Relaxed structures: Pm-3m VRh3(110) on P21/c MoO2(10-1)

4 cells of VRh3(110) on 3 of MoO2(10-1), with [1-10] along [101]; the film is strained by +4.5% and −3.2% in the plane and +0.4% along its normal. The learned potential PET-MAD placed the film on the substrate, for up to three pairs of terminations. DFT then relaxed up to 6 Å on each side of the interface, with the rest of the substrate held and the rest of the film rigid, and the same atoms of each slab alone.

The interface (30 Mo, 60 O, 60 Rh and 20 V atoms), relaxed in r2SCAN+rVV10:
170
Lattice="0 5.5687 0 -14.5955 0 0 0 0 38.4" pbc="T T F"
O -12.093 3.88 6.696
O -7.228 3.88 6.696
O -2.363 3.88 6.696
O -11.591 1.195 6.994
O -6.726 1.195 6.994
O -1.861 1.195 6.994
Mo -12.15 5.237 8.014
Mo -7.285 5.237 8.014
Mo -2.42 5.237 8.014
Mo -12.094 2.646 8.161
Mo -7.229 2.646 8.161
Mo -2.364 2.646 8.161
O -13.25 1.166 8.887
O -8.385 1.166 8.887
O -3.52 1.166 8.887
O -13.294 3.983 9.05
O -8.429 3.983 9.05
O -3.564 3.983 9.05
O -10.809 5.324 9.312
O -5.944 5.324 9.312
O -1.079 5.324 9.312
O -10.729 2.633 9.437
O -5.864 2.633 9.437
O -0.999 2.633 9.437
Mo -14.585 1.041 10.421
Mo -9.72 1.041 10.421
Mo -4.855 1.041 10.421
Mo -9.771 4.136 10.543
Mo -4.906 4.136 10.543
Mo -0.041 4.136 10.543
O -13.626 2.561 11.401
O -8.761 2.561 11.401
O -3.896 2.561 11.401
O -13.513 5.424 11.561
O -8.648 5.424 11.561
O -3.783 5.424 11.561
O -11.107 1.197 11.74
O -6.242 1.197 11.74
O -1.377 1.197 11.74
O -11.195 4.048 11.898
O -6.33 4.048 11.898
O -1.464 4.048 11.898
Mo -12.201 2.472 12.801
Mo -7.336 2.472 12.801
Mo -2.471 2.472 12.801
Mo -12.125 0.005 12.964
Mo -7.26 0.005 12.964
Mo -2.395 0.005 12.964
O -13.174 3.994 13.795
O -8.304 4.002 13.834
O -3.442 3.992 13.755
O -13.285 1.286 13.936
O -3.55 1.283 13.925
O -8.406 1.287 13.972
O -10.859 2.625 14.221
O -5.964 2.634 14.177
O -1.096 2.635 14.249
O -5.84 5.499 14.321
O -10.746 5.492 14.366
O -0.991 5.484 14.372
Mo -4.796 3.923 15.154
Mo -4.883 1.452 15.345
Mo -14.499 3.925 15.267
Mo -9.746 3.913 15.266
Mo -14.588 1.425 15.423
Mo -9.789 1.435 15.398
O -13.514 5.434 16.14
O -3.802 5.409 16.082
O -13.312 2.716 16.249
O -3.615 2.75 16.155
O -8.738 5.431 16.219
O -8.588 2.721 16.311
O -6.142 4.076 16.637
O -6.249 1.328 16.746
O -1.352 1.322 16.849
O -10.97 4.051 16.796
O -1.248 4.069 16.775
O -11.075 1.323 16.875
Mo -7.327 5.355 17.601
Mo -2.549 5.355 17.622
Mo -7.26 2.847 17.712
Mo -2.487 2.839 17.745
Mo -12.078 5.371 17.912
Mo -12.079 2.805 17.955
O -3.794 1.317 18.09
O -13.336 1.286 18.285
O -13.609 4.106 18.363
O -4.003 4.097 18.357
O -8.392 1.304 18.466
O -8.601 4.112 18.675
Rh -10.374 1.308 19.616
Rh -6.893 1.283 19.841
V -10.271 4.099 19.793
Rh -3.065 1.274 19.898
Rh -14.308 1.304 19.974
V -14.221 4.092 20.026
V -7.152 4.119 19.96
V -3.302 4.118 20.003
Rh -12.224 2.743 20.849
Rh -12.221 5.437 20.846
Rh -5.096 2.669 21.121
Rh -5.093 5.507 21.138
Rh -1.411 2.77 21.16
Rh -1.396 5.424 21.202
Rh -8.713 0.008 21.284
Rh -8.704 2.61 21.27
V -10.631 1.314 22.38
Rh -10.551 4.083 22.397
V -14.1 1.308 22.472
V -3.26 1.311 22.48
Rh -14.082 4.078 22.468
Rh -6.88 4.089 22.527
V -6.852 1.302 22.554
Rh -3.243 4.077 22.559
Rh -12.324 2.693 23.806
Rh -5.052 2.691 23.831
Rh -1.359 2.688 23.816
Rh -12.326 5.481 23.799
Rh -5.048 5.478 23.835
Rh -1.359 5.468 23.829
Rh -8.724 2.708 23.851
Rh -8.723 5.458 23.858
Rh -14.167 1.301 25.16
Rh -10.519 1.301 25.16
Rh -6.87 1.301 25.16
Rh -3.221 1.301 25.16
V -14.167 4.085 25.16
V -10.519 4.085 25.16
V -6.87 4.085 25.16
V -3.221 4.085 25.16
Rh -12.343 2.693 26.498
Rh -8.694 2.693 26.498
Rh -5.045 2.693 26.498
Rh -1.396 2.693 26.498
Rh -12.343 5.478 26.498
Rh -8.694 5.478 26.498
Rh -5.045 5.478 26.498
Rh -1.396 5.478 26.498
Rh -14.167 4.084 27.802
Rh -10.518 4.084 27.802
Rh -6.869 4.084 27.802
Rh -3.22 4.084 27.802
V -14.165 1.306 27.859
V -10.516 1.306 27.859
V -6.867 1.306 27.859
V -3.218 1.306 27.859
Rh -12.344 2.675 29.131
Rh -8.695 2.675 29.131
Rh -5.046 2.675 29.131
Rh -1.397 2.675 29.131
Rh -12.343 5.493 29.133
Rh -8.694 5.493 29.133
Rh -5.045 5.493 29.133
Rh -1.396 5.493 29.133
Rh -14.167 1.3 30.455
Rh -10.518 1.3 30.455
Rh -6.869 1.3 30.455
Rh -3.221 1.3 30.455
V -14.164 4.092 30.562
V -10.515 4.092 30.562
V -6.866 4.092 30.562
V -3.217 4.092 30.562
Rh -12.34 2.771 31.724
Rh -8.691 2.771 31.724
Rh -5.043 2.771 31.724
Rh -1.394 2.771 31.724
Rh -12.342 5.397 31.725
Rh -8.694 5.397 31.725
Rh -5.045 5.397 31.725
Rh -1.396 5.397 31.725

The strained slab of Pm-3m VRh3(110) alone (60 Rh and 20 V atoms), relaxed in r2SCAN+rVV10:
80
Lattice="0 5.5687 0 -14.5955 0 0 0 0 25.6" pbc="T T F"
Rh -14.192 1.294 6.89
Rh -10.543 1.295 6.89
Rh -6.894 1.294 6.89
Rh -3.246 1.295 6.89
V -14.191 4.072 7.059
V -10.543 4.091 7.06
V -6.893 4.072 7.059
V -3.245 4.091 7.06
Rh -12.365 2.715 8.029
Rh -8.721 2.715 8.03
Rh -5.066 2.715 8.031
Rh -1.424 2.716 8.029
Rh -12.371 5.444 8.031
Rh -8.715 5.444 8.03
Rh -5.073 5.444 8.031
Rh -1.418 5.445 8.031
Rh -14.192 4.074 9.442
Rh -10.543 4.083 9.442
Rh -6.894 4.074 9.443
Rh -3.245 4.083 9.443
V -14.191 1.307 9.454
V -10.543 1.289 9.453
V -6.894 1.308 9.454
V -3.244 1.289 9.453
Rh -12.364 2.686 10.795
Rh -8.722 2.687 10.796
Rh -5.066 2.687 10.796
Rh -1.424 2.687 10.796
Rh -12.37 5.472 10.796
Rh -8.716 5.473 10.796
Rh -5.073 5.473 10.796
Rh -1.418 5.473 10.796
Rh -14.192 1.296 12.133
Rh -10.543 1.296 12.133
Rh -6.894 1.296 12.133
Rh -3.245 1.296 12.133
V -14.192 4.08 12.133
V -10.543 4.08 12.133
V -6.894 4.08 12.133
V -3.245 4.08 12.133
Rh -12.367 2.688 13.471
Rh -8.719 2.688 13.471
Rh -5.07 2.688 13.471
Rh -1.421 2.688 13.471
Rh -12.367 5.472 13.471
Rh -8.719 5.472 13.471
Rh -5.07 5.472 13.471
Rh -1.421 5.472 13.471
V -14.189 1.301 14.832
V -10.54 1.301 14.832
V -6.891 1.301 14.832
V -3.243 1.301 14.832
Rh -14.191 4.078 14.775
Rh -10.542 4.078 14.775
Rh -6.894 4.078 14.775
Rh -3.245 4.078 14.775
Rh -12.368 2.67 16.104
Rh -8.72 2.67 16.104
Rh -5.071 2.67 16.104
Rh -1.422 2.67 16.104
Rh -12.367 5.487 16.106
Rh -8.718 5.487 16.106
Rh -5.069 5.487 16.106
Rh -1.421 5.487 16.106
Rh -14.192 1.295 17.428
Rh -10.543 1.295 17.428
Rh -6.894 1.295 17.428
Rh -3.245 1.295 17.428
V -14.188 4.087 17.535
V -10.54 4.087 17.535
V -6.891 4.087 17.535
V -3.242 4.087 17.535
Rh -12.365 2.765 18.697
Rh -8.716 2.765 18.697
Rh -5.067 2.765 18.697
Rh -1.418 2.765 18.697
Rh -12.367 5.392 18.698
Rh -8.718 5.392 18.698
Rh -5.069 5.392 18.698
Rh -1.42 5.392 18.698

The interface (30 Mo, 60 O, 60 Rh and 20 V atoms), relaxed in r2SCAN+rVV10:
170
Lattice="0 5.5687 0 -14.5955 0 0 0 0 38.4" pbc="T T F"
O -12.093 3.88 6.649
O -7.228 3.88 6.649
O -2.363 3.88 6.649
O -11.591 1.195 6.947
O -6.726 1.195 6.947
O -1.861 1.195 6.947
Mo -12.15 5.237 7.968
Mo -7.285 5.237 7.968
Mo -2.42 5.237 7.968
Mo -12.094 2.646 8.114
Mo -7.229 2.646 8.114
Mo -2.364 2.646 8.114
O -13.25 1.166 8.84
O -8.385 1.166 8.84
O -3.52 1.166 8.84
O -13.294 3.983 9.004
O -8.429 3.983 9.004
O -3.564 3.983 9.004
O -10.809 5.324 9.265
O -5.944 5.324 9.265
O -1.079 5.324 9.265
O -10.729 2.633 9.39
O -5.864 2.633 9.39
O -0.999 2.633 9.39
Mo -14.585 1.041 10.375
Mo -9.72 1.041 10.375
Mo -4.855 1.041 10.375
Mo -9.771 4.136 10.496
Mo -4.906 4.136 10.496
Mo -0.041 4.136 10.496
O -13.626 2.561 11.354
O -8.761 2.561 11.354
O -3.896 2.561 11.354
O -13.513 5.424 11.514
O -8.648 5.424 11.514
O -3.783 5.424 11.514
O -11.107 1.197 11.693
O -6.242 1.197 11.693
O -1.377 1.197 11.693
O -11.195 4.048 11.851
O -6.33 4.048 11.851
O -1.464 4.048 11.851
Mo -12.201 2.472 12.754
Mo -7.336 2.472 12.754
Mo -2.471 2.472 12.754
Mo -12.125 0.005 12.917
Mo -7.26 0.005 12.917
Mo -2.395 0.005 12.917
O -13.172 3.993 13.719
O -8.313 3.994 13.744
O -3.443 3.995 13.794
O -13.284 1.286 13.876
O -8.429 1.287 13.878
O -3.539 1.287 13.926
O -1.102 2.633 14.139
O -10.82 2.634 14.207
O -5.986 2.639 14.176
O -10.727 5.481 14.322
O -5.871 5.486 14.32
O -0.988 5.493 14.287
Mo -14.536 3.917 15.132
Mo -9.634 3.932 15.21
Mo -4.853 3.917 15.21
Mo -4.897 1.447 15.328
Mo -0.019 1.445 15.298
Mo -9.738 1.415 15.379
O -13.517 5.422 16.039
O -8.69 5.445 16.036
O -13.316 2.726 16.095
O -8.447 2.691 16.177
O -3.838 5.436 16.179
O -3.694 2.72 16.276
O -1.288 4.07 16.613
O -1.376 1.335 16.734
O -10.985 4.06 16.737
O -11.099 1.322 16.799
O -6.166 1.316 16.832
O -6.136 4.053 16.776
Mo -12.271 5.349 17.61
Mo -2.462 5.361 17.587
Mo -12.236 2.833 17.702
Mo -2.411 2.841 17.71
Mo -7.164 2.741 17.911
Mo -7.102 5.422 17.931
O -13.508 1.299 18.099
O -8.485 1.258 18.186
O -13.708 4.101 18.234
O -8.55 4.13 18.212
O -3.5 1.288 18.473
O -3.717 4.142 18.61
Rh -5.712 1.28 19.772
Rh -5.636 4.108 19.777
Rh -12.782 1.287 19.917
Rh -1.998 1.289 19.872
Rh -2.111 4.135 19.932
Rh -9.316 1.262 19.96
Rh -12.751 4.106 19.954
Rh -9.423 4.14 19.972
Rh -7.431 2.766 21.107
V -7.442 5.418 21.08
V -0.174 5.394 21.148
V -11.042 0.004 21.189
Rh -0.173 2.777 21.178
V -3.832 0.041 21.278
Rh -3.848 2.639 21.293
Rh -11.058 2.652 21.32
Rh -12.964 1.311 22.522
Rh -5.705 1.3 22.501
Rh -1.925 1.308 22.514
Rh -12.903 4.086 22.539
Rh -5.636 4.101 22.507
Rh -1.987 4.096 22.536
Rh -9.189 1.325 22.57
Rh -9.245 4.083 22.566
V -11.092 2.63 23.817
V -3.817 2.645 23.802
V -7.459 2.774 23.831
V -0.129 2.765 23.784
Rh -3.809 5.52 23.809
Rh -7.444 5.45 23.879
Rh -11.092 5.517 23.859
Rh -0.147 5.453 23.853
Rh -12.921 1.311 25.189
Rh -9.272 1.311 25.189
Rh -5.623 1.311 25.189
Rh -1.975 1.311 25.189
Rh -12.921 4.095 25.189
Rh -9.272 4.095 25.189
Rh -5.623 4.095 25.189
Rh -1.975 4.095 25.189
Rh -11.097 2.703 26.527
Rh -7.448 2.703 26.527
Rh -3.799 2.703 26.527
Rh -0.15 2.703 26.527
V -11.097 5.487 26.527
V -7.448 5.487 26.527
V -3.799 5.487 26.527
V -0.15 5.487 26.527
Rh -12.922 1.319 27.86
Rh -9.273 1.319 27.86
Rh -5.624 1.319 27.86
Rh -1.975 1.319 27.86
Rh -12.922 4.085 27.861
Rh -9.273 4.085 27.861
Rh -5.624 4.085 27.861
Rh -1.975 4.085 27.861
V -11.097 2.706 29.205
V -7.448 2.706 29.205
V -3.799 2.706 29.205
V -0.15 2.706 29.205
Rh -11.097 5.485 29.18
Rh -7.448 5.485 29.18
Rh -3.799 5.485 29.18
Rh -0.15 5.485 29.18
Rh -12.922 1.268 30.592
Rh -9.273 1.268 30.592
Rh -5.624 1.268 30.592
Rh -1.975 1.268 30.592
Rh -12.92 4.131 30.593
Rh -9.271 4.131 30.593
Rh -5.622 4.131 30.593
Rh -1.974 4.131 30.593
V -11.097 5.486 31.603
V -7.448 5.486 31.603
V -3.8 5.486 31.603
V -0.151 5.486 31.603
Rh -11.097 2.696 31.751
Rh -7.448 2.696 31.751
Rh -3.8 2.696 31.751
Rh -0.151 2.696 31.751

The strained slab of Pm-3m VRh3(110) alone (60 Rh and 20 V atoms), relaxed in r2SCAN+rVV10:
80
Lattice="0 5.5687 0 -14.5955 0 0 0 0 25.6" pbc="T T F"
Rh -13.035 1.217 6.909
Rh -9.274 1.217 6.908
Rh -5.737 1.217 6.908
Rh -1.977 1.217 6.909
Rh -12.924 4.179 6.909
Rh -9.386 4.18 6.909
Rh -5.625 4.18 6.909
Rh -2.088 4.18 6.909
V -11.155 0.019 8.072
V -3.857 0.019 8.072
V -7.506 5.378 8.072
V -0.208 5.378 8.072
Rh -11.155 2.636 8.177
Rh -3.857 2.636 8.177
Rh -7.506 2.761 8.177
Rh -0.208 2.76 8.177
Rh -13.016 1.318 9.494
Rh -9.294 1.318 9.494
Rh -5.719 1.318 9.494
Rh -1.996 1.318 9.494
Rh -12.943 4.079 9.494
Rh -9.367 4.079 9.494
Rh -5.645 4.079 9.494
Rh -2.07 4.079 9.494
V -11.155 2.619 10.779
V -3.857 2.618 10.779
V -7.506 2.78 10.779
V -0.208 2.779 10.779
Rh -7.506 5.444 10.816
Rh -0.208 5.444 10.816
Rh -11.155 5.521 10.816
Rh -3.857 5.522 10.816
Rh -12.979 1.306 12.133
Rh -9.331 1.306 12.133
Rh -5.682 1.306 12.133
Rh -2.033 1.306 12.133
Rh -12.979 4.091 12.133
Rh -9.331 4.091 12.133
Rh -5.682 4.091 12.133
Rh -2.033 4.091 12.133
Rh -11.155 2.699 13.47
Rh -7.506 2.699 13.47
Rh -3.857 2.699 13.47
Rh -0.208 2.699 13.47
V -11.155 5.483 13.47
V -7.506 5.483 13.47
V -3.857 5.483 13.47
V -0.208 5.483 13.47
Rh -12.98 1.314 14.804
Rh -9.331 1.314 14.804
Rh -5.683 1.314 14.804
Rh -2.034 1.314 14.804
Rh -12.98 4.08 14.805
Rh -9.331 4.08 14.805
Rh -5.682 4.08 14.805
Rh -2.033 4.08 14.805
V -11.155 2.701 16.148
V -7.506 2.701 16.148
V -3.857 2.701 16.148
V -0.208 2.701 16.148
Rh -11.155 5.481 16.124
Rh -7.506 5.481 16.124
Rh -3.858 5.481 16.124
Rh -0.209 5.481 16.124
Rh -12.98 1.263 17.536
Rh -9.331 1.263 17.536
Rh -5.683 1.263 17.536
Rh -2.034 1.263 17.536
Rh -12.979 4.127 17.537
Rh -9.33 4.127 17.537
Rh -5.681 4.127 17.537
Rh -2.032 4.127 17.537
V -11.155 5.482 18.546
V -7.507 5.482 18.546
V -3.858 5.482 18.546
V -0.209 5.482 18.546
Rh -11.155 2.691 18.694
Rh -7.507 2.691 18.694
Rh -3.858 2.691 18.694
Rh -0.209 2.691 18.694

The interface (30 Mo, 60 O, 60 Rh and 20 V atoms), relaxed in r2SCAN+rVV10:
170
Lattice="0 5.5687 0 -14.5955 0 0 0 0 40.32" pbc="T T F"
O -12.093 3.88 7.327
O -7.228 3.88 7.327
O -2.363 3.88 7.327
O -11.591 1.195 7.625
O -6.726 1.195 7.625
O -1.861 1.195 7.625
Mo -12.15 5.237 8.645
Mo -7.285 5.237 8.645
Mo -2.42 5.237 8.645
Mo -12.094 2.646 8.791
Mo -7.229 2.646 8.791
Mo -2.364 2.646 8.791
O -13.25 1.166 9.518
O -8.385 1.166 9.518
O -3.52 1.166 9.518
O -13.294 3.983 9.681
O -8.429 3.983 9.681
O -3.564 3.983 9.681
O -10.809 5.324 9.943
O -5.944 5.324 9.943
O -1.079 5.324 9.943
O -10.729 2.633 10.068
O -5.864 2.633 10.068
O -0.999 2.633 10.068
Mo -14.585 1.041 11.052
Mo -9.72 1.041 11.052
Mo -4.855 1.041 11.052
Mo -9.771 4.136 11.173
Mo -4.906 4.136 11.173
Mo -0.041 4.136 11.173
O -13.626 2.561 12.032
O -8.761 2.561 12.032
O -3.896 2.561 12.032
O -13.513 5.424 12.191
O -8.648 5.424 12.191
O -3.783 5.424 12.191
O -11.107 1.197 12.37
O -6.242 1.197 12.37
O -1.377 1.197 12.37
O -11.195 4.048 12.529
O -6.33 4.048 12.529
O -1.464 4.048 12.529
Mo -12.201 2.472 13.432
Mo -7.336 2.472 13.432
Mo -2.471 2.472 13.432
Mo -12.125 0.005 13.595
Mo -7.26 0.005 13.595
Mo -2.395 0.005 13.595
O -13.154 3.995 14.425
O -8.316 3.988 14.428
O -3.42 3.995 14.479
O -13.274 1.287 14.573
O -8.426 1.29 14.577
O -3.522 1.283 14.614
O -5.962 2.627 14.842
O -1.086 2.644 14.8
O -10.864 2.63 14.86
O -10.746 5.49 15.006
O -5.856 5.464 14.996
O -0.972 5.505 14.954
Mo -14.539 3.926 15.823
Mo -9.707 3.911 15.881
Mo -4.834 3.9 15.9
Mo -9.765 1.443 16.01
Mo -4.876 1.437 15.996
Mo -0.023 1.464 15.976
O -8.681 5.415 16.754
O -13.572 5.469 16.789
O -13.411 2.71 16.922
O -8.494 2.721 16.875
O -3.844 5.442 16.915
O -3.712 2.683 17.017
O -1.28 4.147 17.238
O -6.252 1.261 17.433
O -1.354 1.395 17.43
O -6.129 3.982 17.409
O -11.047 4.092 17.416
O -11.139 1.34 17.532
Mo -7.411 5.212 18.304
Mo -12.381 5.31 18.335
Mo -2.397 5.429 18.27
Mo -2.387 3.04 18.411
Mo -7.337 2.77 18.458
Mo -12.237 2.901 18.477
O -8.636 1.242 18.822
O -13.749 4.108 19.087
O -13.464 1.353 19.223
O -8.704 4.003 19.176
O -3.314 1.414 19.322
Rh -5.292 0.853 19.366
O -3.607 4.244 19.387
Rh -10.598 0.963 19.681
Rh -0.584 2.257 20.016
Rh -7.679 0.985 20.526
V -2.374 1.31 20.94
Rh -12.887 4.294 20.896
Rh -5.798 4.295 20.936
Rh -2.173 4.372 20.901
V -12.802 1.461 20.986
Rh -9.452 4.398 21.089
V -5.607 1.965 21.276
V -9.669 2.015 21.413
Rh -0.244 0.233 22.2
Rh -4.014 0.101 22.418
Rh -11.237 0.203 22.393
Rh -7.586 2.953 22.411
Rh -3.858 3.017 22.43
Rh -0.293 3.132 22.418
Rh -11.355 3.104 22.529
Rh -7.487 5.488 22.666
Rh -2.082 1.532 23.658
Rh -13.101 1.59 23.715
V -13.162 4.497 23.669
V -2.042 4.495 23.675
Rh -9.382 1.502 23.78
Rh -5.75 1.576 23.791
V -5.705 4.244 23.783
V -9.42 4.376 23.774
Rh -11.255 0.19 25.07
Rh -3.92 0.199 25.082
Rh -0.297 0.202 25.058
Rh -11.262 2.919 25.127
Rh -3.874 2.941 25.101
Rh -7.6 2.989 25.092
Rh -0.314 2.975 25.076
Rh -7.576 0.253 25.176
V -13.058 1.581 26.427
V -9.409 1.581 26.427
V -5.76 1.581 26.427
V -2.111 1.581 26.427
Rh -13.058 4.365 26.427
Rh -9.409 4.365 26.427
Rh -5.76 4.365 26.427
Rh -2.111 4.365 26.427
Rh -11.235 0.195 27.736
Rh -7.586 0.195 27.736
Rh -3.937 0.195 27.736
Rh -0.288 0.195 27.736
Rh -11.235 2.965 27.743
Rh -7.586 2.965 27.743
Rh -3.937 2.965 27.743
Rh -0.288 2.965 27.743
Rh -13.059 1.58 29.074
Rh -9.41 1.58 29.074
Rh -5.761 1.58 29.074
Rh -2.112 1.58 29.074
V -13.056 4.364 29.126
V -9.407 4.364 29.126
V -5.758 4.364 29.126
V -2.109 4.364 29.126
Rh -11.234 0.133 30.369
Rh -7.585 0.133 30.369
Rh -3.936 0.133 30.369
Rh -0.287 0.133 30.369
Rh -11.234 3.003 30.427
Rh -7.585 3.003 30.427
Rh -3.936 3.003 30.427
Rh -0.287 3.003 30.427
V -13.053 1.684 31.634
V -9.404 1.684 31.634
V -5.755 1.684 31.634
V -2.106 1.684 31.634
Rh -13.058 4.392 31.728
Rh -9.409 4.392 31.728
Rh -5.761 4.392 31.728
Rh -2.112 4.392 31.728
Rh -11.221 0.815 32.854
Rh -7.573 0.815 32.854
Rh -3.924 0.815 32.854
Rh -0.275 0.815 32.854

The strained slab of Pm-3m VRh3(110) alone (60 Rh and 20 V atoms), relaxed in r2SCAN+rVV10:
80
Lattice="0 5.5687 0 -14.5955 0 0 0 0 25.92" pbc="T T F"
Rh -11.838 0.931 6.532
Rh -4.537 0.927 6.531
Rh -7.838 0.966 6.542
Rh -0.544 0.964 6.541
Rh -13.483 4.426 7.635
Rh -6.185 4.426 7.635
Rh -9.834 4.626 7.636
Rh -2.536 4.625 7.637
V -9.843 1.569 7.775
V -2.546 1.57 7.774
V -13.474 1.964 7.757
V -6.173 1.964 7.757
Rh -11.563 3.105 8.932
Rh -8.104 3.1 8.925
Rh -4.266 3.106 8.933
Rh -0.806 3.101 8.927
Rh -11.696 0.231 9.019
Rh -7.973 0.231 9.018
Rh -4.398 0.232 9.019
Rh -0.675 0.232 9.018
Rh -9.834 1.646 10.302
Rh -2.537 1.647 10.303
Rh -13.483 1.754 10.302
Rh -6.186 1.754 10.302
V -13.486 4.372 10.264
V -6.188 4.372 10.264
V -9.831 4.602 10.261
V -2.533 4.602 10.262
Rh -11.683 0.302 11.648
Rh -7.986 0.302 11.648
Rh -4.386 0.302 11.648
Rh -0.688 0.302 11.647
Rh -11.64 3.081 11.64
Rh -8.03 3.082 11.638
Rh -4.342 3.081 11.64
Rh -0.732 3.082 11.638
V -13.483 1.699 12.973
V -9.834 1.699 12.973
V -6.185 1.699 12.973
V -2.537 1.699 12.973
Rh -13.483 4.483 12.973
Rh -9.834 4.483 12.973
Rh -6.185 4.483 12.973
Rh -2.537 4.483 12.973
Rh -11.66 0.312 14.281
Rh -8.011 0.312 14.281
Rh -4.362 0.312 14.281
Rh -0.714 0.312 14.281
Rh -11.66 3.083 14.289
Rh -8.011 3.083 14.289
Rh -4.362 3.083 14.289
Rh -0.714 3.083 14.289
Rh -13.484 1.698 15.62
Rh -9.835 1.698 15.62
Rh -6.186 1.698 15.62
Rh -2.537 1.698 15.62
V -13.481 4.482 15.671
V -9.832 4.482 15.671
V -6.183 4.482 15.671
V -2.534 4.482 15.671
Rh -11.659 0.251 16.915
Rh -8.01 0.251 16.915
Rh -4.361 0.251 16.915
Rh -0.712 0.251 16.915
Rh -11.659 3.12 16.972
Rh -8.01 3.12 16.972
Rh -4.361 3.12 16.972
Rh -0.712 3.12 16.972
V -13.478 1.802 18.18
V -9.829 1.802 18.18
V -6.181 1.802 18.18
V -2.532 1.802 18.18
Rh -13.483 4.51 18.274
Rh -9.835 4.51 18.274
Rh -6.186 4.51 18.274
Rh -2.537 4.51 18.274
Rh -11.647 0.933 19.4
Rh -7.998 0.933 19.4
Rh -4.349 0.933 19.4
Rh -0.7 0.933 19.4
